Relaxed point defects in TlErSe2 (R-3m)

Each is one defect in a periodic cell, named by the atoms that it adds and removes. Nearby atoms may have rearranged, and its site needn't be the most stable one. Unless it was free, the lattice is the bulk crystal's, which may come from another functional.

One Se vacancy (Er12Se23Tl12, charge +2), relaxed in r2SCAN+rVV10:
47
Lattice="-8.1794 2.3612 -7.7004 -2.0448 -8.2641 -7.7004 -10.2242 1.1806 7.7004" pbc="T T T"
Er -10.215 -3.306 -11.716
Se -6.186 -5.915 -10.006
Se -12.218 -2.374 -9.999
Se -8.218 -2.395 -10.007
Tl -16.362 -4.703 -7.745
Tl -4.114 -4.746 -7.734
Tl -10.2 -1.177 -7.735
Tl -6.168 -1.186 -7.736
Tl -8.191 2.355 -7.696
Tl -12.27 -4.714 -7.51
Tl -8.18 -4.718 -7.507
Se -12.357 -0.05 -5.485
Se -8.165 -7.088 -5.401
Se -18.456 -3.57 -5.367
Se -14.295 -3.558 -5.444
Se -6.157 -3.552 -5.435
Se -10.225 -3.522 -5.4
Se -4.017 -7.124 -5.328
Se -8.181 0.086 -5.326
Er -10.438 1.06 -4.003
Er -5.931 1.075 -4.013
Er -16.377 -2.368 -3.863
Er -14.283 -5.904 -3.826
Er -10.204 -5.888 -3.828
Er -6.11 -5.91 -3.835
Er -12.295 -2.389 -3.82
Er -4.095 -2.363 -3.833
Er -8.176 -2.334 -3.833
Er -14.351 1.176 -3.822
Se -12.272 -4.722 -2.257
Se -8.165 -4.713 -2.284
Se -14.347 -1.197 -2.262
Se -2.052 -1.183 -2.275
Se -10.223 -1.137 -2.293
Se -6.121 -1.128 -2.297
Se -12.231 2.344 -2.294
Se -16.361 2.362 -2.259
Tl -6.171 -3.561 -0.062
Tl -12.227 0.029 -0.12
Tl -10.211 -3.55 -0.045
Tl -4.076 0.022 -0.035
Tl -8.174 0.006 0.185
Se -12.266 -2.266 2.2
Se -14.234 1.141 2.203
Se -8.185 -2.33 2.253
Se -10.211 1.191 2.295
Er -10.212 -1.15 3.873

One Se vacancy (Er12Se23Tl12, charge -2), relaxed in r2SCAN+rVV10:
47
Lattice="-8.1794 2.3612 -7.7004 -2.0448 -8.2641 -7.7004 -10.2242 1.1806 7.7004" pbc="T T T"
Er -10.251 -3.486 -11.467
Se -12.364 -2.259 -9.979
Se -6.064 -5.898 -9.949
Se -8.157 -2.33 -9.934
Tl -11.531 -5.394 -8.792
Tl -8.718 -5.294 -8.515
Tl -2.07 -8.243 -7.672
Tl -4.104 -4.668 -7.65
Tl -10.278 -1.495 -7.691
Tl -6.16 -1.194 -7.668
Tl -16.299 -4.631 -7.611
Se -8.222 -7.065 -5.358
Se -4.085 -7.043 -5.382
Se -14.306 -3.524 -5.39
Se -6.171 -3.514 -5.444
Se -12.276 0.046 -5.391
Se -18.426 -3.504 -5.334
Se -10.24 -3.548 -5.331
Se -8.186 0.058 -5.344
Er -6.176 -5.856 -3.869
Er -4.105 -2.33 -3.883
Er -14.271 -5.901 -3.827
Er -10.227 -5.87 -3.791
Er -12.28 -2.365 -3.842
Er -8.21 -2.363 -3.848
Er -16.322 -2.344 -3.788
Er -14.341 1.217 -3.803
Er -10.255 1.192 -3.841
Er -6.126 1.193 -3.797
Se -10.274 -1.156 -2.308
Se -6.109 -1.167 -2.306
Se -12.304 2.421 -2.284
Se -12.281 -4.693 -2.201
Se -8.169 -4.674 -2.224
Se -2.089 -1.171 -2.212
Se -14.288 -1.14 -2.201
Se -16.349 2.399 -2.174
Tl -8.211 -0.095 -0.237
Tl -10.127 -3.38 0.062
Tl -6.189 -3.445 0.053
Tl -4.202 0.086 0.067
Tl -12.06 0.231 0.056
Se -12.243 -2.336 2.319
Se -14.318 1.258 2.293
Se -8.191 -2.355 2.426
Se -10.182 1.194 2.391
Er -10.232 -1.133 3.942

One Se vacancy (Er12Se23Tl12, charge +1, atomic moments summing to 0.4 μB), relaxed in r2SCAN+rVV10:
47
Lattice="-8.1794 2.3612 -7.7004 -2.0448 -8.2641 -7.7004 -10.2242 1.1806 7.7004" pbc="T T T"
Er -10.221 -3.426 -11.63
Se -6.171 -5.911 -9.987
Se -12.238 -2.366 -9.991
Se -8.206 -2.384 -9.986
Tl -12.165 -4.775 -7.688
Tl -8.295 -4.784 -7.711
Tl -16.341 -4.703 -7.713
Tl -4.128 -4.741 -7.712
Tl -10.212 -1.176 -7.72
Tl -6.169 -1.199 -7.713
Se -8.172 -7.084 -5.41
Se -4.047 -7.109 -5.361
Se -18.432 -3.556 -5.385
Se -14.298 -3.548 -5.428
Se -10.225 -3.531 -5.41
Se -6.149 -3.547 -5.433
Se -12.294 -0.012 -5.428
Se -8.183 0.051 -5.362
Er -16.364 -2.36 -3.857
Er -10.334 1.12 -3.925
Er -6.036 1.127 -3.929
Er -14.292 -5.897 -3.838
Er -10.212 -5.893 -3.84
Er -6.125 -5.9 -3.848
Er -12.285 -2.384 -3.83
Er -8.175 -2.352 -3.848
Er -4.101 -2.366 -3.839
Er -14.343 1.181 -3.831
Se -12.27 -4.721 -2.259
Se -8.17 -4.716 -2.278
Se -14.331 -1.188 -2.259
Se -10.217 -1.155 -2.28
Se -2.047 -1.18 -2.279
Se -6.125 -1.149 -2.29
Se -16.36 2.363 -2.259
Se -12.244 2.358 -2.281
Tl -12.248 0.016 -0.073
Tl -6.158 -3.552 -0.017
Tl -10.2 -3.531 -0.013
Tl -4.081 0.013 -0.019
Tl 0 0.001 0.001
Tl -8.173 0.131 0.004
Se -12.261 -2.339 2.254
Se -8.178 -2.338 2.27
Se -14.294 1.181 2.255
Se -10.215 1.188 2.285
Er -10.21 -1.161 3.862

One Se vacancy (Er12Se23Tl12, charge -1, atomic moments summing to 0.5 μB), relaxed in r2SCAN+rVV10:
47
Lattice="-8.1794 2.3612 -7.7004 -2.0448 -8.2641 -7.7004 -10.2242 1.1806 7.7004" pbc="T T T"
Er -10.238 -3.476 -11.555
Se -6.124 -5.898 -9.962
Se -8.181 -2.351 -9.975
Se -12.308 -2.308 -9.987
Tl -11.683 -5.146 -8.513
Tl -8.637 -5.08 -8.363
Tl -4.161 -4.688 -7.665
Tl -10.236 -1.377 -7.655
Tl -14.31 -1.179 -7.65
Tl -6.183 -1.215 -7.678
Tl -16.275 -4.673 -7.636
Se -8.204 -7.067 -5.376
Se -4.076 -7.067 -5.387
Se -18.424 -3.528 -5.366
Se -14.293 -3.527 -5.385
Se -6.166 -3.514 -5.416
Se -12.258 0.025 -5.384
Se -10.233 -3.536 -5.337
Se -8.188 0.044 -5.343
Er -6.163 -5.867 -3.868
Er -4.115 -2.341 -3.855
Er -10.258 1.185 -3.859
Er -14.281 -5.895 -3.83
Er -10.224 -5.875 -3.809
Er -12.27 -2.372 -3.818
Er -8.205 -2.367 -3.827
Er -16.33 -2.347 -3.826
Er -14.337 1.209 -3.825
Er -6.121 1.179 -3.827
Se -6.122 -1.156 -2.275
Se -10.242 -1.133 -2.26
Se -12.266 2.398 -2.283
Se -12.285 -4.707 -2.204
Se -8.166 -4.702 -2.228
Se -2.071 -1.176 -2.239
Se -14.309 -1.15 -2.222
Se -16.348 2.377 -2.21
Tl -8.172 0.039 -0.164
Tl -10.176 -3.47 0.043
Tl -0.015 -0.01 0
Tl -12.177 0.133 0.044
Tl -4.145 0.051 0.054
Se -12.259 -2.336 2.291
Se -8.177 -2.35 2.35
Se -14.332 1.235 2.304
Se -10.203 1.2 2.352
Er -10.222 -1.134 3.894

One interstitial Se atom (Er12Se25Tl12, charge -2), relaxed in r2SCAN+rVV10:
49
Lattice="-8.1794 2.3612 -7.7004 -2.0448 -8.2641 -7.7004 -10.2242 1.1806 7.7004" pbc="T T T"
Er -10.222 -3.567 -11.45
Se -6.147 -5.814 -9.966
Se -8.114 -2.408 -9.971
Se -12.268 -2.287 -10.001
Se -10.24 -5.912 -9.846
Tl -4.059 -5.102 -7.709
Tl -16.41 -4.782 -7.66
Tl -12.288 -4.726 -7.69
Tl -8.103 -4.674 -7.682
Tl -10.146 -1.15 -7.733
Tl -6.446 -0.992 -7.705
Tl -8.234 2.327 -7.664
Se -14.309 -3.571 -5.495
Se -12.2 0.041 -5.483
Se -8.165 -7.069 -5.449
Se -18.479 -3.585 -5.413
Se -10.207 -3.534 -5.448
Se -6.379 -3.682 -5.276
Se -4.099 -7.137 -5.246
Se -8.228 0.021 -5.246
Er -4.085 -2.361 -4.255
Er -16.356 -2.356 -3.954
Er -12.283 -2.353 -3.945
Er -14.315 1.167 -3.945
Er -14.299 -5.872 -3.786
Er -10.178 -5.877 -3.843
Er -6.161 -5.912 -3.743
Er -8.201 -2.38 -3.743
Er -10.256 1.164 -3.737
Er -6.153 1.197 -3.749
Se -14.322 -1.183 -2.576
Se -12.212 -4.677 -2.315
Se -10.285 -1.241 -2.258
Se -6.071 -1.217 -2.301
Se -2.091 -1.206 -2.33
Se -12.353 2.341 -2.259
Se -16.293 2.385 -2.31
Se -8.207 -4.738 -2.151
Tl -10.299 -3.557 0.041
Tl -6.088 -3.515 -0.04
Tl -8.19 -0.016 0.005
Tl -4.029 0.051 -0.034
Tl -11.982 0.169 -0.004
Se -14.336 -1.202 0.615
Se -8.202 -2.337 2.203
Se -12.031 -2.508 2.412
Se -10.174 1.212 2.398
Se -14.32 1.455 2.413
Er -10.192 -1.183 3.912

One interstitial Se atom (Er12Se25Tl12, charge -1, atomic moments summing to 0.7 μB), relaxed in r2SCAN+rVV10:
49
Lattice="-8.1794 2.3612 -7.7004 -2.0448 -8.2641 -7.7004 -10.2242 1.1806 7.7004" pbc="T T T"
Er -10.196 -3.541 -11.476
Se -6.091 -5.845 -9.98
Se -8.113 -2.355 -9.991
Se -12.233 -2.281 -9.986
Se -10.187 -5.879 -9.861
Tl -3.933 -5.282 -7.784
Tl -6.576 -0.771 -7.792
Tl -16.408 -4.729 -7.672
Tl -12.246 -4.687 -7.683
Tl -8.043 -4.643 -7.723
Tl -10.184 -1.123 -7.736
Se -4.678 -2.683 -6.934
Se -8.089 -7.086 -5.456
Se -14.291 -3.529 -5.482
Se -10.179 -3.464 -5.454
Se -18.431 -3.559 -5.394
Se -12.183 0.046 -5.446
Se -4.085 -7.127 -5.237
Se -6.43 -3.713 -5.169
Se -8.212 0.027 -5.229
Er -4.114 -2.372 -4.138
Er -10.149 -5.862 -3.963
Er -14.27 -5.879 -3.864
Er -16.318 -2.339 -3.906
Er -12.261 -2.336 -3.913
Er -14.286 1.17 -3.913
Er -6.117 1.207 -3.768
Er -6.12 -5.978 -3.678
Er -8.235 -2.312 -3.675
Er -10.227 1.179 -3.706
Se -12.156 -4.713 -2.399
Se -14.288 -1.168 -2.442
Se -2.045 -1.184 -2.365
Se -16.294 2.446 -2.399
Se -6.047 -1.19 -2.281
Se -8.202 -4.738 -2.189
Se -10.3 -1.188 -2.172
Se -12.313 2.299 -2.173
Tl -10.248 -3.583 0.029
Tl -6.082 -3.514 -0.017
Tl -8.139 0.002 0.016
Tl -4.017 0.006 -0.032
Tl -12.368 -0.052 0.067
Se -8.154 -2.349 2.216
Se -10.186 1.202 2.235
Se -12.089 -2.454 2.336
Se -14.301 1.388 2.345
Er -10.184 -1.159 3.829
Tl -10.226 1.181 7.696

One interstitial Er atom (Er13Se24Tl12, charge +2, atomic moments summing to 0.6 μB), relaxed in r2SCAN+rVV10:
49
Lattice="-8.1794 2.3612 -7.7004 -2.0448 -8.2641 -7.7004 -10.2242 1.1806 7.7004" pbc="T T T"
Er -10.251 -3.575 -11.518
Se -6.142 -5.948 -10.005
Se -8.223 -2.337 -10.004
Se -10.222 -5.903 -9.929
Se -12.272 -2.389 -9.916
Tl -4.038 -5.407 -7.894
Tl -6.698 -0.805 -7.896
Tl -16.375 -4.703 -7.683
Tl -8.146 -4.702 -7.721
Tl -14.34 -1.195 -7.657
Tl -8.214 2.333 -7.668
Tl -12.229 -4.637 -7.648
Tl -10.291 -1.161 -7.648
Se -8.132 -7.075 -5.425
Se -18.421 -3.548 -5.394
Se -14.324 -3.53 -5.379
Se -10.195 -3.504 -5.424
Se -6.05 -3.495 -5.404
Se -12.288 -0.012 -5.369
Se -4.097 -7.117 -5.335
Se -8.213 0.007 -5.338
Er -14.292 -5.912 -3.862
Er -10.168 -5.87 -3.897
Er -6.121 -5.9 -3.814
Er -16.401 -2.383 -3.84
Er -12.247 -2.377 -3.847
Er -8.168 -2.354 -3.815
Er -14.317 1.207 -3.85
Er -10.243 1.17 -3.797
Er -6.176 1.174 -3.823
Er -4.073 -2.352 -3.603
Se -12.218 -4.741 -2.332
Se -8.162 -4.713 -2.28
Se -10.209 -1.211 -2.25
Se -16.35 2.413 -2.332
Se -14.32 -1.183 -2.159
Se -6.162 -1.166 -2.218
Se -1.999 -1.15 -2.233
Se -12.289 2.387 -2.25
Tl -11.756 0.295 -0.18
Tl -10.22 -3.563 0.017
Tl -4.104 -0.068 0.051
Tl -8.084 -0.008 0.052
Er -14.357 -1.207 0.598
Se -8.177 -2.373 2.32
Se -12.368 -2.315 2.265
Se -14.322 1.074 2.26
Se -10.197 1.198 2.277
Er -10.223 -1.154 3.837

One interstitial Tl atom (Er12Se24Tl13, charge +3), relaxed in r2SCAN+rVV10:
49
Lattice="-8.1794 2.3612 -7.7004 -2.0448 -8.2641 -7.7004 -10.2242 1.1806 7.7004" pbc="T T T"
Tl -10.207 -5.892 -15.354
Er -10.242 -3.62 -11.367
Se -10.309 -5.951 -9.868
Se -6.158 -5.862 -9.873
Se -12.307 -2.41 -9.875
Se -8.155 -2.403 -9.875
Tl -4.071 -4.732 -7.678
Tl -6.134 -1.158 -7.68
Tl -16.387 -4.675 -7.642
Tl -12.287 -4.714 -7.6
Tl -8.177 -4.721 -7.639
Tl -14.328 -1.19 -7.625
Tl -10.215 -1.188 -7.639
Se -8.2 -7.039 -5.405
Se -4.049 -7.032 -5.401
Se -14.352 -3.598 -5.37
Se -10.196 -3.581 -5.406
Se -6.048 -3.492 -5.405
Se -12.267 0.001 -5.402
Se -8.113 0.01 -5.401
Se -18.459 -3.573 -5.341
Er -12.27 -2.43 -3.954
Er -14.375 1.215 -3.954
Er -10.18 1.206 -3.968
Er -6.114 -5.825 -3.909
Er -16.444 -2.412 -3.87
Er -8.102 -2.383 -3.909
Er -10.138 -5.853 -3.711
Er -6.211 1.204 -3.665
Er -14.31 -5.833 -3.627
Er -4.129 -2.385 -3.608
Se -14.352 -1.201 -2.333
Se -10.168 -1.233 -2.328
Se -12.287 2.434 -2.329
Se -12.229 -4.667 -2.211
Se -8.124 -4.692 -2.236
Se -6.196 -1.19 -2.174
Se -2.042 -1.18 -2.176
Se -16.291 2.368 -2.211
Tl -12.245 0.012 -1.27
Tl -10.196 -3.589 0.06
Tl -8.18 -0.022 0.101
Tl -4.093 0.01 0.061
Tl -12.3 -0.016 1.399
Se -8.246 -2.369 2.33
Se -10.186 1.201 2.45
Se -12.249 -2.437 2.453
Se -14.372 1.236 2.454
Er -10.161 -1.214 4.072

One interstitial Tl atom (Er12Se24Tl13, charge +2, atomic moments summing to 0.9 μB), loosely relaxed in r2SCAN+rVV10:
49
Lattice="-8.1794 2.3612 -7.7004 -2.0448 -8.2641 -7.7004 -10.2242 1.1806 7.7004" pbc="T T T"
Tl -10.204 -5.891 -15.344
Er -10.243 -3.613 -11.359
Se -10.319 -5.957 -9.855
Se -6.158 -5.86 -9.86
Se -12.314 -2.399 -9.871
Se -8.154 -2.403 -9.861
Tl -16.369 -4.705 -7.641
Tl -12.307 -4.737 -7.606
Tl -8.179 -4.722 -7.638
Tl -14.331 -1.192 -7.634
Tl -10.219 -1.184 -7.639
Se -8.202 -7.042 -5.418
Se -4.043 -7.044 -5.409
Se -14.349 -3.601 -5.377
Se -10.2 -3.582 -5.419
Se -6.037 -3.487 -5.42
Se -12.275 -0.003 -5.391
Se -8.121 0.02 -5.408
Se -18.471 -3.581 -5.338
Er -6.114 -5.833 -3.918
Er -16.448 -2.412 -3.872
Er -12.265 -2.429 -3.936
Er -8.107 -2.38 -3.919
Er -14.37 1.217 -3.936
Er -10.191 1.2 -3.949
Er -10.131 -5.849 -3.707
Er -6.206 1.2 -3.657
Er -14.317 -5.835 -3.642
Er -4.119 -2.378 -3.628
Se -10.119 -1.26 -2.372
Se -14.406 -1.234 -2.373
Se -12.287 2.49 -2.369
Se -12.232 -4.665 -2.203
Se -8.109 -4.683 -2.238
Se -6.19 -1.202 -2.17
Se -2.035 -1.176 -2.187
Se -16.291 2.365 -2.202
Tl -12.249 0.009 -1.308
Tl -14.275 -3.526 0.027
Tl -16.325 0.026 0.027
Tl -10.214 -3.558 0.06
Tl -8.21 -0.026 0.095
Tl -4.093 0.006 0.06
Tl -12.289 -0.009 1.433
Se -8.246 -2.363 2.323
Se -12.25 -2.491 2.492
Se -10.13 1.236 2.495
Se -14.418 1.263 2.494
Er -10.167 -1.218 4.057

Se in place of one Er atom (Er11Se25Tl12, charge -1), relaxed in r2SCAN+rVV10:
48
Lattice="-8.1794 2.3612 -7.7004 -2.0448 -8.2641 -7.7004 -10.2242 1.1806 7.7004" pbc="T T T"
Er -10.208 -3.537 -11.556
Se -10.244 -5.903 -9.982
Se -6.222 -5.917 -9.97
Se -12.293 -2.383 -10.002
Se -8.162 -2.329 -9.997
Tl -4.326 -4.594 -7.772
Tl -16.383 -4.742 -7.742
Tl -12.266 -4.72 -7.664
Tl -10.22 -1.259 -7.675
Tl -8.184 -4.753 -7.597
Tl -6.151 -1.155 -7.643
Se -7.833 -7.249 -5.755
Se -4.01 -7.08 -5.425
Se -18.393 -3.563 -5.42
Se -14.317 -3.562 -5.37
Se -12.236 -0.125 -5.416
Se -8.203 -0.052 -5.398
Se -10.268 -3.656 -5.304
Se -6.202 -3.48 -5.347
Er -14.273 1.225 -3.997
Se -10.265 -5.947 -3.868
Er -6.143 -5.944 -3.948
Er -10.225 1.165 -3.857
Er -16.375 -2.359 -3.847
Er -8.227 -2.396 -3.77
Er -4.085 -2.366 -3.846
Er -6.156 1.159 -3.842
Er -14.328 -5.881 -3.738
Er -12.312 -2.423 -3.723
Se -8.263 -4.845 -2.361
Se -16.332 2.465 -2.421
Se -1.982 -1.257 -2.34
Se -14.35 -1.065 -2.291
Se -12.28 2.358 -2.325
Se -10.253 -1.173 -2.225
Se -6.137 -1.199 -2.239
Se -12.631 -4.567 -1.946
Tl -10.29 -3.614 -0.077
Tl -6.188 -3.604 -0.057
Tl -12.263 0.022 -0.036
Tl -3.866 -0.144 0.069
Tl -8.12 0.048 0.077
Se -12.28 -2.361 2.236
Se -8.163 -2.385 2.225
Se -14.297 1.185 2.302
Se -10.132 1.293 2.381
Er -10.199 -1.186 3.78
Tl -10.237 1.192 7.597

Se in place of one Er atom (Er11Se25Tl12, charge -3), relaxed in r2SCAN+rVV10:
48
Lattice="-8.1794 2.3612 -7.7004 -2.0448 -8.2641 -7.7004 -10.2242 1.1806 7.7004" pbc="T T T"
Er -10.214 -3.475 -11.558
Se -8.183 -2.306 -10.068
Se -10.22 -5.854 -9.962
Se -6.145 -5.874 -10.041
Se -12.238 -2.314 -9.999
Tl -16.387 -4.649 -7.762
Tl -2.185 -8.173 -7.729
Tl -12.21 -4.653 -7.581
Tl -8.176 -4.655 -7.649
Tl -10.214 -1.11 -7.562
Tl -6.125 -1.506 -7.526
Se -7.888 -7.07 -5.758
Se -18.436 -3.524 -5.465
Se -14.322 -3.479 -5.498
Se -10.179 -3.401 -5.482
Se -8.185 0.043 -5.39
Se -12.244 0.053 -5.353
Se -4.092 -7.039 -5.343
Se -6.144 -3.536 -5.309
Er -14.283 -5.859 -3.963
Er -12.239 -2.392 -3.876
Er -16.398 -2.323 -3.911
Er -4.047 -2.322 -3.851
Er -14.378 1.281 -3.87
Er -6.211 -5.888 -3.803
Er -8.211 -2.367 -3.783
Er -10.237 1.228 -3.8
Er -6.151 1.225 -3.849
Se -14.35 -1.182 -2.412
Se -1.975 -1.109 -2.425
Se -12.387 -4.677 -2.276
Se -6.095 -1.097 -2.281
Se -10.256 -1.149 -2.238
Se -12.31 2.386 -2.243
Se -8.035 -4.582 -2.128
Se -16.529 1.919 -1.725
Tl -10.269 -3.572 -0.158
Tl -14.31 -3.521 -0.218
Tl -6.055 -3.444 -0.112
Tl -12.446 -0.044 0.033
Tl -3.921 -0.031 0.038
Tl -8.173 0.09 0.102
Se -10.524 1.164 1.936
Se -8.165 -2.355 2.196
Se -14.408 1.21 2.241
Se -12.25 -2.333 2.274
Er -10.081 -0.983 3.763
Se -7.871 1.016 4.113

Se in place of one Er atom (Er11Se25Tl12, charge -5), relaxed in r2SCAN+rVV10:
48
Lattice="-8.1794 2.3612 -7.7004 -2.0448 -8.2641 -7.7004 -10.2242 1.1806 7.7004" pbc="T T T"
Er -10.187 -3.516 -11.547
Se -6.061 -5.874 -10.111
Se -8.116 -2.322 -10.13
Se -10.17 -5.866 -9.964
Se -12.185 -2.384 -9.896
Tl -16.33 -4.818 -7.78
Tl -4.384 -4.469 -7.796
Tl -6.113 -1.566 -7.777
Tl -10.058 -1.132 -7.562
Tl -12.161 -4.812 -7.54
Tl -8.077 -4.672 -7.516
Se -7.989 -7.068 -5.487
Se -18.423 -3.563 -5.486
Se -14.206 -3.594 -5.515
Se -10.104 -3.407 -5.48
Se -4.051 -7.036 -5.36
Se -12.152 0.053 -5.446
Se -8.109 -0.004 -5.348
Se -6.16 -3.564 -5.122
Er -16.369 -2.38 -4.03
Er -13.982 -5.957 -3.916
Er -12.182 -2.4 -3.906
Er -14.292 1.256 -3.911
Er -10.152 1.213 -3.847
Er -6.099 1.2 -3.819
Se -11.309 -6.553 -3.652
Er -6.161 -5.931 -3.707
Er -8.212 -2.386 -3.697
Er -4.064 -2.349 -3.743
Se -14.333 -1.21 -2.697
Se -2.027 -1.191 -2.281
Se -10.255 -1.111 -2.224
Se -6.11 -1.112 -2.184
Se -12.215 2.292 -2.23
Se -8.101 -4.691 -2.08
Se -12.628 -4.226 -1.898
Se -16.084 1.777 -1.893
Tl -11.982 -6.94 -0.645
Tl -10.297 -3.472 -0.071
Tl -6.082 -3.528 -0.095
Tl -12.943 -0.29 0.059
Tl -3.95 0.095 0.135
Tl -8.198 0.129 0.152
Se -10.851 0.811 1.509
Se -8.154 -2.26 2.178
Se -12.31 -2.376 2.356
Se -14.347 1.167 2.396
Er -10.094 -0.888 3.774

Se in place of one Er atom (Er11Se25Tl12, charge -2, atomic moments summing to 0.7 μB), relaxed in r2SCAN+rVV10:
48
Lattice="-8.1794 2.3612 -7.7004 -2.0448 -8.2641 -7.7004 -10.2242 1.1806 7.7004" pbc="T T T"
Er -10.208 -3.487 -11.557
Se -10.227 -5.858 -9.963
Se -6.156 -5.877 -10.013
Se -12.222 -2.315 -9.989
Se -8.177 -2.308 -10.036
Tl -2.136 -8.164 -7.706
Tl -16.336 -4.619 -7.722
Tl -12.224 -4.639 -7.593
Tl -8.195 -4.644 -7.639
Tl -10.206 -1.134 -7.564
Tl -6.123 -1.41 -7.527
Se -7.91 -7.083 -5.675
Se -14.312 -3.486 -5.454
Se -10.197 -3.427 -5.476
Se -4.083 -7.041 -5.376
Se -18.418 -3.518 -5.447
Se -12.259 0.048 -5.372
Se -8.182 0.034 -5.389
Se -6.137 -3.512 -5.337
Er -14.293 -5.848 -3.892
Er -12.235 -2.392 -3.862
Er -16.382 -2.33 -3.885
Er -14.371 1.252 -3.913
Er -6.158 -5.858 -3.788
Er -8.221 -2.385 -3.8
Er -4.052 -2.312 -3.841
Er -10.234 1.232 -3.817
Er -6.153 1.221 -3.847
Se -14.335 -1.151 -2.368
Se -1.978 -1.12 -2.366
Se -12.378 -4.676 -2.252
Se -6.113 -1.114 -2.276
Se -12.327 2.385 -2.272
Se -8.065 -4.637 -2.174
Se -10.248 -1.14 -2.243
Se -16.442 2.036 -1.824
Tl -10.256 -3.577 -0.164
Tl -14.322 -3.523 -0.197
Tl -6.08 -3.488 -0.13
Tl -12.396 -0.021 0.02
Tl -3.967 -0.041 0.019
Tl -8.172 0.054 0.045
Se -10.48 1.159 2.003
Se -8.173 -2.38 2.199
Se -12.262 -2.331 2.271
Se -14.377 1.217 2.257
Er -10.131 -1.072 3.756
Se -8.038 1.053 3.914

Se in place of one Tl atom (Er12Se25Tl11, charge +1), relaxed in r2SCAN+rVV10:
48
Lattice="-8.1794 2.3612 -7.7004 -2.0448 -8.2641 -7.7004 -10.2242 1.1806 7.7004" pbc="T T T"
Er -10.257 -3.584 -11.551
Se -6.174 -5.927 -9.998
Se -8.221 -2.384 -9.993
Se -10.243 -5.916 -9.945
Se -12.287 -2.383 -9.942
Tl -12.266 -4.738 -7.686
Tl -8.2 -4.737 -7.724
Tl -10.169 -1.118 -7.739
Tl -4.194 -4.788 -7.559
Tl -16.277 -4.687 -7.582
Tl -6.243 -1.243 -7.559
Se -8.195 -7.1 -5.402
Se -4.097 -7.102 -5.415
Se -18.413 -3.553 -5.417
Se -6.169 -3.564 -5.398
Se -10.244 -3.547 -5.403
Se -12.27 0.001 -5.437
Se -8.197 0.002 -5.42
Se -14.27 -3.568 -5.328
Er -14.451 -6.013 -3.915
Er -10.171 -5.872 -3.879
Er -12.239 -2.279 -3.869
Er -14.225 1.166 -3.869
Er -6.187 1.167 -3.851
Er -6.126 -5.93 -3.834
Er -16.375 -2.369 -3.82
Er -4.143 -2.392 -3.807
Er -8.194 -2.34 -3.835
Er -10.195 1.193 -3.848
Se -8.183 -4.724 -2.277
Se -14.306 -1.176 -2.272
Se -10.244 -1.183 -2.258
Se -2.088 -1.201 -2.29
Se -12.275 2.34 -2.259
Se -12.413 -4.847 -2.232
Se -6.16 -1.189 -2.24
Se -16.538 2.308 -2.219
Se -11.294 -6.514 -0.859
Tl -6.155 -3.556 -0.028
Tl -12.285 -0.014 -0.021
Tl -8.188 0.006 0.012
Tl -4.008 0.018 -0.038
Tl -10.142 -3.499 0.119
Se -12.355 -2.406 2.249
Se -14.397 1.125 2.245
Se -10.228 1.176 2.332
Se -8.185 -2.305 2.379
Er -10.391 -1.24 3.794

Er in place of one Se atom (Er13Se23Tl12, charge +1, atomic moments summing to 1.4 μB), loosely relaxed in r2SCAN+rVV10:
48
Lattice="-8.1794 2.3612 -7.7004 -2.0448 -8.2641 -7.7004 -10.2242 1.1806 7.7004" pbc="T T T"
Er -10.228 -3.492 -12.126
Se -12.132 -2.502 -10.123
Se -8.328 -2.54 -10.077
Se -6.195 -5.942 -9.95
Er -10.292 -4.382 -9.152
Tl -16.311 -4.79 -7.751
Tl -6.151 -1.25 -7.676
Tl -8.193 2.282 -7.744
Tl -14.323 -1.174 -7.636
Tl -10.265 -1.153 -7.542
Tl -12.497 -5.019 -7.218
Tl -7.988 -4.979 -7.244
Se -4.186 -7.173 -5.558
Se -18.304 -3.626 -5.556
Se -10.242 -3.613 -5.376
Se -6.139 -3.62 -5.408
Se -12.236 -0.053 -5.357
Se -8.187 -0.042 -5.426
Se -8.208 -7.147 -5.332
Se -14.282 -3.602 -5.337
Er -16.373 -2.407 -3.852
Er -4.077 -2.385 -3.857
Er -10.195 1.206 -3.871
Er -6.146 1.168 -3.888
Er -6.14 -5.992 -3.831
Er -12.247 -2.39 -3.762
Er -8.178 -2.404 -3.838
Er -14.314 1.114 -3.809
Er -14.332 -5.972 -3.735
Er -10.221 -5.961 -3.733
Se -10.154 -1.158 -2.257
Se -6.154 -1.238 -2.32
Se -12.243 2.32 -2.293
Se -12.264 -4.752 -2.192
Se -8.131 -4.76 -2.248
Se -2.084 -1.291 -2.225
Se -14.319 -1.23 -2.24
Se -16.365 2.269 -2.217
Tl -8.179 0.906 -1.029
Tl -14.329 -3.558 -0.088
Tl -10.096 -3.465 -0.018
Tl -4.254 -0.088 -0.021
Tl -12.156 0.054 -0.041
Se -12.258 -2.208 2.126
Se -8.167 -2.407 2.324
Se -14.32 1.158 2.302
Se -10.222 1.13 2.427
Er -10.227 -1.257 3.874
